Relaxed crystal structures

HfNi4Au (F-43m), relaxed in r2SCAN:
{"group": "F-43m", "cell": {"a": 6.752}, "sites": [["Hf", "4a", 0, 0, 0], ["Ni", "16e", 0.6245, 0.6245, 0.6245], ["Au", "4c", 0.25, 0.25, 0.25]]}

HfNi4Au (F-43m), relaxed in PBEsol:
{"group": "F-43m", "cell": {"a": 6.724}, "sites": [["Hf", "4a", 0, 0, 0], ["Ni", "16e", 0.6246, 0.6246, 0.6246], ["Au", "4c", 0.25, 0.25, 0.25]]}

HfIrCu (Cmcm), relaxed in r2SCAN:
{"group": "Cmcm", "cell": {"a": 5.385, "b": 8.606, "c": 7.997}, "sites": [["Hf", "8f", 0, 0.3342, 0.0598], ["Cu", "4a", 0, 0, 0], ["Cu", "4c", 0, 0.8406, 0.25], ["Ir", "8g", 0.2494, 0.0935, 0.25]]}

Hf2Ir (Pnma), no spin, relaxed in r2SCAN:
{"group": "Pnma", "cell": {"a": 6.569, "b": 4.489, "c": 8.102}, "sites": [["Hf", "4c", 0.0087, 0.25, 0.1749], ["Hf", "4c", 0.1493, 0.25, 0.5816], ["Ir", "4c", 0.2442, 0.25, 0.9113]]}
